Relaxed structures: amorphous SiO2/HfO2 with an oxide layer of 50% Ga and 50% Ge

Each slab has the added oxide between SiO2 below and HfO2 above. Learned potentials melted, quenched and relaxed it. DFT then relaxed only its middle, for up to 12 steps.

A slab (Ga4Ge4Hf24O110Si24), relaxed in r2SCAN:
166
Lattice="10.5 0 0 0 10.5 0 0 0 30" pbc="T T F"
O 4.485 0.013 5.317
O 4.401 7.62 5.38
O 4.502 2.638 5.863
Si 3.951 9.093 5.916
O 2.312 8.982 5.957
O 3.802 5.15 6.059
Si 5.057 1.201 6.314
O 6.688 1.162 6.479
O 2.048 3.235 6.691
Si 3.596 3.694 6.708
Si 4.222 6.594 6.66
O 0.42 6.954 7.094
Si 1.615 8.083 7.166
O 10.227 4.294 7.317
O 8.996 0.065 7.366
O 5.656 6.439 7.403
O 4.698 9.013 7.38
O 8.428 6.353 7.592
O 2.917 7.122 7.575
Si 7.608 0.792 7.795
O 4.47 0.941 7.831
Si 0.862 3.185 7.792
Si 9.959 5.845 7.833
O 0.477 1.61 7.974
O 0.916 9.347 7.967
Si 10.395 0.1 8.228
O 4.059 3.789 8.255
Si 6.963 6.134 8.295
Si 5.059 10.08 8.527
O 6.933 4.547 8.585
O 8.03 2.126 8.666
O 6.671 10.283 8.694
O 1.39 3.783 9.218
O 10.228 5.836 9.431
Si 7.217 3.259 9.489
O 6.907 6.946 9.719
O 10 0.117 9.802
Si 4.276 3.282 9.81
O 4.386 9.454 9.802
O 5.779 2.687 9.953
Si 0.775 4.897 10.22
O 3.365 2.095 10.511
O 4.221 4.692 10.676
O 8.096 3.683 10.755
O 1.897 5.897 10.829
O 0.85 8.681 10.805
O 8.602 8.671 10.768
Si 9.969 9.504 10.972
Si 7.329 7.744 11.083
Si 4.458 8.895 11.325
O 0.142 4.072 11.41
O 3.73 7.409 11.381
Si 3.391 5.812 11.471
O 6.048 8.636 11.573
Si 3.087 1.204 11.878
Si 9.199 3.567 11.906
O 3.548 10.114 11.948
O 1.494 1.236 12.231
Ga 1.238 7.723 12.237
O 9.432 2.057 12.333
O 7.71 6.786 12.346
O 10.336 6.65 12.48
O 9.978 10.118 12.5
Si 0.048 1.078 12.95
O 3.202 5.418 13.022
O 3.894 1.848 13.101
O 8.793 4.539 13.117
Si 8.981 6.153 13.156
O 6.442 0.145 13.595
O 4.491 8.44 13.713
O 1.71 8.344 13.869
O 1.912 3.309 14.302
Si 2.556 4.782 14.376
O 7.828 2.403 14.493
Ge 5.847 9.242 14.541
O 0.018 1.414 14.581
Si 6.695 1.325 14.673
O 9.203 6.463 14.736
Ge 3.169 9.056 14.819
Hf 3.311 2.062 14.965
O 1.481 5.771 14.995
O 2.311 0.184 15.092
O 5.337 2.019 15.216
O 7.198 8.42 15.212
O 3.9 4.271 15.274
O 6.655 5.32 15.42
Ga 9.292 2.562 15.527
O 10.229 9.307 15.505
Hf 0.484 7.406 15.605
O 4.635 9.857 15.734
O 2.679 7.807 16.005
O 6.988 0.438 16.071
Ge 5.297 4.754 16.306
Ga 8.217 5.725 16.303
Hf 0.677 0.342 16.465
O 9.486 4.116 16.512
Hf 8.361 9.425 16.532
O 9.259 1.159 16.841
O 9.213 7.316 16.904
O 3.553 1.976 17.182
Hf 5.459 1.257 17.28
O 4.545 5.995 17.272
O 5.847 3.407 17.352
Ge 2.863 6.652 17.403
O 0.943 2.296 17.534
O 1.902 5.172 17.593
O 1.082 7.603 17.749
O 2.077 10.419 17.891
O 10.032 9.757 17.997
O 7.71 5.392 18.101
Hf 0.298 4.225 18.203
O 7.618 8.915 18.309
O 7.052 1.493 18.629
O 3.622 7.818 18.55
O 4.999 10.458 18.68
Ga 9.479 0.974 18.847
Hf 7.313 3.6 18.814
Hf 9.638 7.76 18.842
Hf 2.422 1.719 18.914
Hf 2.235 9.034 19.3
O 9.265 2.905 19.394
O 10.167 5.801 19.516
Hf 6.664 10.152 19.727
O 1.314 3.51 19.863
O 0.584 1.028 20.027
O 3.636 5.395 19.957
Hf 4.731 6.968 20.108
O 0.546 8.509 20.182
O 8.641 10.47 20.189
O 6.196 3.777 20.299
O 2.909 0.099 20.371
O 3.671 2.538 20.382
O 6.136 8.465 20.646
O 8.771 7.681 20.78
O 3.267 7.947 21.065
Hf 2.665 4.32 21.243
Hf 10.398 2.546 21.297
Hf 10.025 6.114 21.637
Hf 5.25 2.61 21.684
O 5.812 6.275 21.707
Hf 9.867 9.517 21.654
O 6.069 0.456 21.801
O 1.525 5.826 21.946
Hf 2.428 0.735 22.181
O 9.618 4.16 22.227
O 9.576 0.992 22.324
Hf 7.29 7.778 22.262
O 1.676 2.663 22.353
O 7.098 2.866 22.519
O 4.31 4.287 22.455
O 1.143 9.79 22.485
O 0.056 7.701 22.732
Hf 2.147 7.859 22.736
O 8.232 9.457 22.88
O 4.144 1.477 23.005
O 8.354 6.2 22.968
Hf 7.866 1.116 23.439
O 3.264 9.591 23.436
Hf 5.184 10.042 23.418
Hf 4.952 6 23.478
O 5.75 8.07 23.588
Hf 7.99 4.243 23.653
O 3.197 6.731 23.98
O 6.336 5.001 24.452
O 6.424 0.423 24.609
O 8.589 2.587 24.558

A slab (Ga4Ge4Hf24O110Si24), relaxed in r2SCAN:
166
Lattice="10.5 0 0 0 10.5 0 0 0 29" pbc="T T F"
O 0.985 2.749 5.329
O 1.237 5.369 5.455
O 4.037 5.784 5.527
O 2.121 0.061 5.703
O 10.129 0.573 5.704
O 2.299 7.861 5.681
O 9.185 4.072 5.911
Si 1.067 1.28 6.038
Si 0.334 4.105 6.026
O 6.572 4.59 6.014
Si 2.515 6.272 6.003
O 8.583 8.67 6.008
O 7.373 2.01 6.091
O 6.233 7.219 6.074
Si 5.492 5.781 6.34
Si 7.741 3.559 6.542
O 6.373 9.893 6.548
Si 1.964 9.177 6.578
Si 9.562 9.841 6.616
Si 7.108 8.425 6.707
Si 7.122 0.737 7.106
O 0.416 9.106 7.128
O 8.574 0.166 7.633
O 1.441 1.63 7.607
O 0.587 4.054 7.627
O 2.531 6.176 7.621
O 5.068 5.57 7.901
O 2.905 9.26 7.904
O 7.752 3.458 8.198
O 3.155 3.699 8.171
Si 1.657 3.068 8.343
O 7.347 8.009 8.267
O 6.284 1.317 8.362
Si 3.575 5.255 8.455
O 5.004 8.793 9.169
Si 7.3 2.292 9.264
Si 3.56 9.482 9.325
Si 6.516 8.471 9.602
O 1.04 2.79 9.774
O 8.546 1.449 9.944
O 3.491 5.59 10.068
O 7.211 9.808 10.107
O 3.716 0.388 10.212
O 2.512 8.604 10.174
O 6.487 2.941 10.48
Si 8.413 0.067 10.831
O 6.396 7.491 10.932
O 9.633 9.433 10.97
Si 1.184 3.321 11.274
O 2.792 3.55 11.354
O 0.224 4.649 11.415
Si 3.72 4.86 11.556
O 5.339 4.855 11.676
Si 2.443 8.447 11.749
Si 3.96 0.294 11.847
Si 6.622 3.88 11.789
O 8.047 4.634 11.826
O 5.207 9.795 12.033
O 9.259 6.909 12.105
O 1.058 7.792 12.119
O 3.694 7.53 12.178
Ge 5.369 8.069 12.238
Si 10.026 8.345 12.174
O 8.027 0.526 12.306
O 0.797 2.117 12.251
Si 9.475 5.285 12.257
O 2.534 10.02 12.375
O 4.306 1.543 12.796
O 6.443 3.01 13.144
O 3.264 5.138 13.116
Hf 0.579 0.589 13.439
O 10.048 9.313 13.478
O 9.858 4.855 13.763
O 5.743 7.871 13.901
Si 5.322 2.147 13.961
Ga 7.969 0.689 14.054
O 9.564 1.572 14.437
O 6.285 1.098 14.803
Ge 3.868 5.092 14.759
O 4.447 3.011 14.998
O 8.295 7.379 15.003
O 1.495 0.767 15.056
O 5.547 5.404 15.067
O 3.324 6.89 15.076
O 3.629 9.68 15.093
Ge 4.556 8.25 15.22
Si 9.858 4.71 15.351
O 8.223 10.179 15.549
O 8.35 4.644 15.89
O 0.415 5.794 15.996
Hf 7.095 6.179 16.01
O 0.211 3.458 16.054
O 2.862 4.501 16.09
Ga 10.214 1.665 16.212
O 0.67 8.557 16.207
Ga 1.855 7.078 16.27
Hf 9.142 8.523 16.299
O 5.857 8.323 16.4
Hf 2.228 10.087 16.625
Hf 7.018 0.555 17.005
Hf 3.959 2.986 17.154
O 3.04 8.255 17.256
O 3.228 1.123 17.378
O 8.61 1.85 17.351
Ge 1.165 4.57 17.413
O 0.604 0.712 17.454
O 5.752 2.028 17.498
O 8.668 6.934 17.485
O 6.052 6.311 17.787
O 7.868 9.344 17.833
O 1.901 6.132 17.941
O 2.064 3.232 18.111
O 10.146 4.58 18.48
Hf 6.159 8.321 18.468
O 4.653 4.165 18.615
O 5.65 10.233 18.552
O 2.023 9.789 18.925
Hf 1.925 1.296 19.139
Hf 8.932 2.882 19.091
Hf 2.294 7.819 19.135
Hf 9.175 6.259 19.268
Ga 5.521 1.338 19.438
O 7.762 4.613 19.376
Hf 5.874 5.316 19.474
O 4.194 7.477 19.708
O 3.817 1.9 19.807
O 7.252 2.021 19.781
O 0.183 2.163 19.789
O 7.315 7.265 19.806
O 0.303 7.366 19.752
O 2.095 0.804 21.43
O 5.604 0.807 21.427
O 9.106 0.807 21.423
O 2.093 6.056 21.431
O 5.603 6.061 21.427
O 9.1 6.06 21.434
O 2.098 3.328 21.63
O 5.601 3.332 21.62
O 9.099 3.334 21.621
O 2.108 8.581 21.626
O 5.608 8.584 21.618
O 9.111 8.582 21.626
Hf 0.347 2.214 21.913
Hf 3.851 2.216 21.915
Hf 7.352 2.216 21.909
Hf 0.357 7.465 21.92
Hf 3.857 7.467 21.913
Hf 7.357 7.467 21.914
Hf 2.099 4.799 23.015
Hf 5.602 4.801 23.009
Hf 9.1 4.8 23.015
Hf 2.108 10.05 23.015
Hf 5.61 10.049 23.01
Hf 9.11 10.053 23.01
O 0.352 0.839 23.384
O 3.854 0.841 23.383
O 7.361 0.841 23.378
O 0.345 3.648 23.442
O 3.853 3.652 23.44
O 7.349 3.65 23.437
O 0.351 6.089 23.392
O 3.85 6.091 23.381
O 7.348 6.093 23.387
O 0.362 8.897 23.447
O 3.863 8.9 23.441
O 7.357 8.9 23.439

A slab (Ga4Ge4Hf24O110Si24), relaxed in r2SCAN:
166
Lattice="10.5 0 0 0 10.5 0 0 0 29" pbc="T T F"
O 5.09 1.649 5.304
O 2.459 2.173 5.319
O 3.092 10.142 5.286
O 7.808 2.2 5.569
O 2.63 7.328 5.593
Si 3.602 1.123 5.789
O 6.095 4.151 5.83
O 10.441 2.784 5.884
O 9.418 0.23 6.047
Si 6.279 2.517 6.021
O 2.141 4.635 5.977
O 0.182 6.115 6.039
Si 3.26 8.761 6.137
Si 1.507 3.139 6.216
Si 9.194 1.832 6.345
Si 1.749 6.162 6.369
O 4.846 8.746 6.36
O 8.343 5.433 6.476
O 9.32 8.074 6.604
Si 6.777 5.261 6.821
O 6.265 6.781 6.776
O 7.219 9.412 6.899
Si 9.443 6.507 6.975
Si 8.832 9.543 7
Si 6.088 8.315 7.266
O 3.617 1.126 7.42
O 6.202 2.205 7.619
O 2.619 8.9 7.614
O 1.699 2.822 7.811
O 8.988 1.961 7.97
O 1.749 6.509 7.977
O 6.53 4.688 8.32
Si 3.077 2.262 8.447
O 4.138 3.494 8.547
O 9.324 9.931 8.498
O 9.465 6.393 8.607
Si 5.746 3.326 8.698
Si 2.61 7.685 8.689
O 5.972 8.357 8.899
O 3.969 6.852 9.003
Si 9.39 0.892 9.147
O 3.14 1.417 9.787
O 0.326 1.01 9.952
Si 4.859 7.948 9.994
Si 9.188 6.617 10.142
O 1.872 8.173 10.05
O 6.018 2.862 10.22
O 8.278 0.959 10.314
O 7.612 6.782 10.332
O 9.864 7.993 10.536
O 4.118 9.393 10.503
Si 3.592 0.42 10.965
O 8.653 3.434 11.097
Si 0.77 8.221 11.229
O 9.779 5.599 11.262
O 5.335 7.092 11.29
Si 0.637 0.637 11.528
Si 8.503 1.914 11.589
O 4.8 1.093 11.783
Si 5.74 2.409 11.754
Si 6.887 6.842 11.772
O 2.236 0.674 11.881
O 0.41 9.612 11.943
Si 8.85 4.627 12.183
O 9.932 1.468 12.323
O 1.229 7.233 12.437
O 7.144 1.918 12.451
O 5.094 3.709 12.51
O 7.452 5.473 12.502
O 7.248 8.136 12.649
O 9.504 4.011 13.512
Si 1.521 7.457 14
Ge 4.983 3.893 14.249
O 3.12 7.629 14.167
Ga 7.493 8.9 14.204
O 0.574 8.614 14.649
O 7.332 0.053 14.664
O 5.472 2.277 14.664
Ga 9.998 2.668 14.656
O 4.503 10.066 14.658
O 0.59 1.206 14.8
O 3.345 4.238 14.772
O 0.967 6.2 14.943
O 6.01 5.042 15.038
O 8.186 7.659 15.342
Ge 4.035 8.521 15.363
Ge 4.791 1.016 15.614
Ga 9.95 7.045 15.84
O 8.601 2.416 15.931
Hf 0.784 10.201 15.942
O 0.346 3.689 16.038
O 5.409 7.678 15.965
Hf 2.014 4.741 16.062
O 8.892 5.528 16.185
Ga 7.791 0.796 16.264
Hf 6.961 6.21 16.293
O 3.316 1.614 16.352
O 2.735 9.121 16.451
O 9.408 10.183 16.479
O 5.928 0.851 16.941
O 2.687 6.319 17.154
Hf 9.156 3.854 17.342
O 10.397 8.024 17.313
O 7.213 4.415 17.745
O 1.478 0.405 17.904
O 2.327 3.828 17.966
O 7.273 7.487 17.989
Hf 8.775 8.97 18.068
O 7.849 0.344 18.157
Hf 3.183 1.99 18.291
O 10.207 5.081 18.518
Hf 2.849 9.297 18.493
Ge 3.304 6.105 18.74
O 4.179 0.143 18.854
O 10.105 2.473 18.893
O 4.924 5.501 18.929
O 4.924 2.607 18.965
O 4.017 7.763 19.09
Hf 6.211 0.721 19.215
Hf 0.892 4.008 19.545
Hf 6.288 4.046 19.501
Hf 0.352 0.63 19.648
Hf 6.049 7.416 19.6
O 9.668 9.605 19.636
O 6.743 9.299 19.928
O 1.975 2.182 20.01
O 7.23 2.321 20.028
O 2.174 5.67 19.98
O 7.15 5.834 20.135
O 1.809 9.565 20.076
O 0.706 0.592 21.689
O 5.955 0.587 21.701
O 0.701 4.087 21.69
O 5.951 4.082 21.703
O 0.703 7.589 21.691
O 5.952 7.578 21.703
O 3.235 0.586 21.885
O 8.483 0.585 21.895
O 3.23 4.091 21.887
O 8.477 4.082 21.903
O 3.232 7.589 21.887
O 8.481 7.584 21.898
Hf 2.117 2.338 22.168
Hf 7.366 2.332 22.19
Hf 2.116 5.839 22.171
Hf 7.366 5.833 22.189
Hf 2.117 9.339 22.171
Hf 7.369 9.334 22.185
Hf 4.701 0.585 23.282
Hf 9.958 0.586 23.28
Hf 4.699 4.086 23.283
Hf 9.958 4.083 23.282
Hf 4.699 7.585 23.283
Hf 9.956 7.585 23.281
O 0.753 2.338 23.647
O 0.752 5.836 23.648
O 0.751 9.34 23.646
O 3.554 2.337 23.698
O 5.996 2.332 23.662
O 8.811 2.332 23.715
O 3.554 5.839 23.703
O 5.997 5.83 23.662
O 8.812 5.836 23.711
O 3.553 9.337 23.706
O 5.996 9.335 23.652
O 8.81 9.336 23.711

A slab (Ga4Ge4Hf24O110Si24), relaxed in r2SCAN:
166
Lattice="10.5 0 0 0 10.5 0 0 0 29" pbc="T T F"
O 4.387 8.602 5.34
O 2.157 7.042 5.481
O 7.006 9.18 5.506
O 1.742 9.541 5.559
O 4.971 0.527 5.751
O 9.665 8.575 5.768
Si 2.89 8.423 5.916
Si 5.517 9.542 6.057
O 5.868 2.868 6.195
O 2.182 4.626 6.22
O 10.315 5.756 6.16
O 10.125 0.453 6.288
O 7.888 6.806 6.264
Si 8.16 8.385 6.339
O 8.047 4.34 6.365
Si 0.329 9.527 6.378
O 3.144 2.26 6.503
Si 1.388 6 6.458
Si 4.702 1.822 6.662
O 0.4 2.81 6.679
Si 8.85 5.644 6.829
Si 1.938 3.24 6.983
Si 7.188 3.207 7.087
O 8.286 2.009 7.242
Si 9.874 1.693 7.26
O 3.113 8.473 7.533
O 5.635 9.435 7.671
O 8.072 8.752 7.934
O 0.643 9.047 7.916
O 1.496 6.551 7.989
O 4.987 1.571 8.254
O 8.966 5.626 8.452
Si 1.843 8.073 8.457
O 1.97 3.516 8.568
O 6.578 3.609 8.556
O 10.328 1.296 8.745
Si 6.776 9.222 8.797
Si 5.552 2.636 9.344
O 6.582 7.725 9.46
O 7.286 10.32 9.824
Si 1.26 3.876 10.007
O 2.129 7.826 10.02
O 10.23 4.37 10.077
Si 9.065 5.508 10.068
O 4.359 6.375 10.199
Si 10.429 1.336 10.35
O 4.424 3.229 10.382
O 6.374 1.937 10.64
Si 5.529 7.444 10.609
O 2.12 5.088 10.715
O 7.615 5.069 10.666
Si 2.84 6.525 10.746
O 1.083 2.431 10.754
O 4.912 8.911 10.813
O 0.357 10.369 10.852
O 8.935 1.591 10.951
O 9.591 6.762 11.032
Si 7.543 0.794 11.08
Ge 5.172 2.684 11.916
O 2.747 10.484 11.874
O 6.184 6.928 12.031
Ga 3.74 9.074 12.129
Si 1.207 10.223 12.224
O 3.032 7.19 12.265
Ge 7.073 5.341 12.389
O 7.128 0.302 12.52
O 6.158 3.854 12.665
Si 9.605 6.691 12.696
O 1.052 8.747 12.828
O 4.723 1.494 13.018
O 8.702 5.394 13.029
O 0.659 0.87 13.198
O 0.543 6.235 13.305
O 9.06 8.026 13.477
Ge 1.806 7.358 13.671
O 4.635 8.901 13.712
Hf 5.827 0.182 14.146
O 6.464 5.803 14.137
Ga 5.769 7.478 14.117
O 2.034 3.014 14.249
Si 0.971 1.797 14.468
O 2.862 6.05 14.605
O 6.909 8.858 14.625
O 10.006 2.458 14.778
Si 8.482 8.474 14.956
O 2.145 8.337 15.178
O 6.839 1.221 15.529
O 4.874 3.646 15.515
O 4.37 0.473 15.633
O 1.545 0.925 15.682
Hf 2.626 4.249 15.654
O 9.008 9.815 15.725
O 8.419 4.388 15.808
Hf 6.421 4.787 15.924
O 5.061 6.798 15.921
O 8.506 7.134 15.86
Si 9.761 3.522 15.967
Ge 3.267 7.235 16.026
O 0.649 4.303 16.306
Hf 8.302 0.769 16.924
Hf 5.143 1.855 16.881
Hf 2.663 10.291 16.852
O 2.67 6.026 17.157
O 3.766 8.504 17.216
O 9.547 2.472 17.278
O 3.313 3.374 17.318
O 6.697 3.144 17.36
O 6.968 8.313 17.557
Hf 8.406 6.765 17.821
O 10.368 7.286 17.836
Ga 5.324 7.451 17.801
O 6.436 5.698 17.867
O 6.484 0.521 18.001
O 3.611 1.04 18.11
O 1.177 9.992 18.084
Ga 1.405 6.337 18.451
O 8.839 10.2 18.596
O 8.786 4.969 18.785
Hf 3.087 2.824 19.131
Hf 10.229 3.461 19.122
O 1.341 4.656 19.06
Hf 10.463 8.939 19.128
Hf 6.941 3.903 19.16
Hf 6.943 9.408 19.216
O 5.356 8.005 19.544
O 5.07 2.904 19.567
O 8.479 7.877 19.602
O 1.287 2.233 19.653
O 8.406 2.592 19.676
O 1.5 7.667 19.694
O 3.259 3.787 21.282
O 6.761 3.783 21.281
O 10.259 3.786 21.28
O 3.266 9.032 21.277
O 6.76 9.035 21.279
O 10.267 9.037 21.276
O 3.262 1.258 21.468
O 6.758 1.258 21.472
O 10.26 1.261 21.474
O 3.26 6.507 21.478
O 6.764 6.505 21.469
O 10.256 6.509 21.475
Hf 1.511 2.376 21.761
Hf 5.009 2.378 21.763
Hf 8.508 2.376 21.763
Hf 1.509 7.623 21.76
Hf 5.013 7.623 21.761
Hf 8.509 7.625 21.76
Hf 3.257 5.037 22.868
Hf 6.76 5.039 22.865
Hf 10.255 5.038 22.866
Hf 3.263 10.288 22.859
Hf 6.759 10.29 22.863
Hf 10.261 10.288 22.861
O 1.507 3.742 23.236
O 5.007 3.745 23.238
O 8.508 3.745 23.236
O 1.514 8.992 23.232
O 5.013 8.995 23.234
O 8.514 8.998 23.228
O 1.514 0.934 23.284
O 5.008 0.939 23.291
O 8.508 0.938 23.29
O 1.504 6.184 23.29
O 5.013 6.187 23.288
O 8.506 6.19 23.295

A slab (Ga4Ge4Hf24O110Si24), relaxed in r2SCAN:
166
Lattice="10.5 0 0 0 10.5 0 0 0 29" pbc="T T F"
O 1.002 2.716 5.34
O 2.104 0.169 5.403
O 2.278 7.878 5.362
O 9.487 4.816 5.457
O 1.642 5.239 5.469
O 3.65 2.209 5.605
O 10.461 9.365 5.665
Si 0.465 4.179 5.882
Si 1.547 9.244 5.944
Si 2.14 1.703 5.955
O 4.192 6.049 6.047
O 9.032 7.354 6.048
O 7.857 9.764 6.011
O 6.905 5.936 6.106
Si 2.596 6.413 6.067
O 5.622 3.816 6.204
Si 8.516 5.862 6.319
O 6.033 1.217 6.377
Si 9.152 8.893 6.476
Si 4.952 2.414 6.553
Si 5.515 5.344 6.72
Si 6.982 0.121 7.079
O 0.287 3.91 7.473
O 1.738 9.137 7.547
O 2.01 1.713 7.591
O 2.138 6.531 7.622
O 8.753 5.523 7.883
O 6.092 9.52 7.909
O 8.085 0.843 8.063
O 4.447 2.524 8.104
O 9.304 9.105 8.112
O 5.449 5.414 8.356
Si 2.284 7.912 8.444
O 3.814 0.083 8.471
Si 3.244 1.565 8.633
Si 9.769 4.477 8.573
O 3.886 8.082 8.693
Si 4.805 9.402 8.88
Si 8.968 10.38 9.085
O 8.904 3.332 9.322
O 0.116 5.279 9.665
O 1.398 7.738 9.746
O 10.316 0.383 9.925
Si 5.397 5.11 9.968
O 2.736 2.045 10.06
O 7.967 10.121 10.343
O 4.097 4.218 10.382
O 5.19 9.585 10.431
O 6.787 4.411 10.486
Si 8.148 3.562 10.749
O 5.16 6.486 10.789
Si 2.967 3.305 11.066
Si 0.246 4.961 11.233
O 7.776 2.116 11.36
O 1.55 4.016 11.401
Si 1.362 7.673 11.353
Si 0.214 0.043 11.497
Si 7.874 0.535 11.698
O 9.31 4.29 11.692
O 0.523 8.99 11.719
O 2.897 7.657 11.81
O 0.556 6.383 11.947
Si 5.205 9.719 12.047
Si 4.354 6.984 12.117
O 1.404 0.906 12.15
O 9.354 0.277 12.44
O 3.434 2.6 12.445
O 3.884 0 12.547
O 6.547 0.049 12.463
O 5.219 8.239 12.699
Si 2.831 1.156 12.929
O 4.091 5.745 13.097
O 7.777 1.874 14.418
O 0.938 9.029 14.362
O 2.627 1.31 14.519
O 7.223 4.843 14.463
Ga 9.835 9.824 14.564
Ga 3.518 5.633 14.795
O 8.039 9.632 14.752
O 1.847 4.38 14.869
Ge 8.074 3.42 15.176
Ge 7.258 0.517 15.482
Ga 2.747 2.82 15.453
O 2.169 6.744 15.511
O 4.367 3.975 15.584
O 5.554 0.245 15.722
Ge 0.789 5.563 15.707
O 5.01 6.46 15.66
O 9.695 3.692 15.788
Ge 6.003 4.925 15.775
O 10.011 6.712 15.804
O 10.198 0.393 15.946
Ga 1.773 8.555 15.868
O 6.894 3.461 16.517
O 3.306 8.789 17.002
O 7.849 0.964 17.155
O 2.771 2.453 17.236
O 0.761 5.176 17.484
O 0.718 8.725 17.476
Hf 4.721 10.355 17.513
O 5.867 5.353 17.612
O 5.85 8.686 17.632
O 8.632 8.746 17.616
O 3.369 5.344 17.704
O 8.646 5.374 17.743
Hf 9.719 0.012 17.774
Hf 4.57 7.056 17.775
O 5.288 1.767 17.907
O 0.166 1.86 17.949
Hf 9.779 3.658 17.893
Hf 9.698 7.092 17.89
Hf 4.434 3.589 18.005
O 3.019 0.158 18.817
Hf 7.002 1.681 19.045
Hf 1.828 1.857 19.064
O 8.261 3.312 19.141
Hf 1.958 8.923 19.094
Hf 7.211 5.285 19.169
Hf 1.994 5.366 19.177
O 3.087 7.255 19.23
Hf 7.224 8.818 19.155
O 8.3 0.103 19.414
O 3.071 3.52 19.49
O 0.54 7.002 19.496
O 5.743 6.955 19.532
O 8.285 7.071 19.459
O 5.743 10.42 19.494
O 5.791 3.633 19.578
O 0.545 3.751 19.559
O 0.572 10.456 19.55
O 1.666 1.801 21.226
O 6.913 1.797 21.214
O 1.669 5.299 21.232
O 6.916 5.304 21.216
O 1.666 8.794 21.225
O 6.914 8.796 21.22
O 4.386 1.79 21.414
O 9.642 1.8 21.415
O 4.391 5.293 21.423
O 9.643 5.296 21.42
O 4.39 8.79 21.42
O 9.641 8.798 21.414
Hf 0.257 0.047 21.705
Hf 5.504 0.043 21.703
Hf 0.26 3.548 21.714
Hf 5.503 3.542 21.698
Hf 0.26 7.047 21.711
Hf 5.508 7.043 21.708
Hf 2.922 1.789 22.81
Hf 8.169 1.797 22.799
Hf 2.925 5.29 22.816
Hf 8.169 5.296 22.802
Hf 2.922 8.789 22.811
Hf 8.172 8.797 22.802
O 1.63 0.046 23.177
O 4.073 0.039 23.236
O 9.319 0.047 23.228
O 6.878 0.053 23.172
O 1.63 3.542 23.189
O 4.074 3.537 23.233
O 6.878 3.549 23.165
O 9.318 3.546 23.235
O 1.63 7.049 23.188
O 4.074 7.039 23.238
O 6.879 7.048 23.181
O 9.319 7.049 23.229
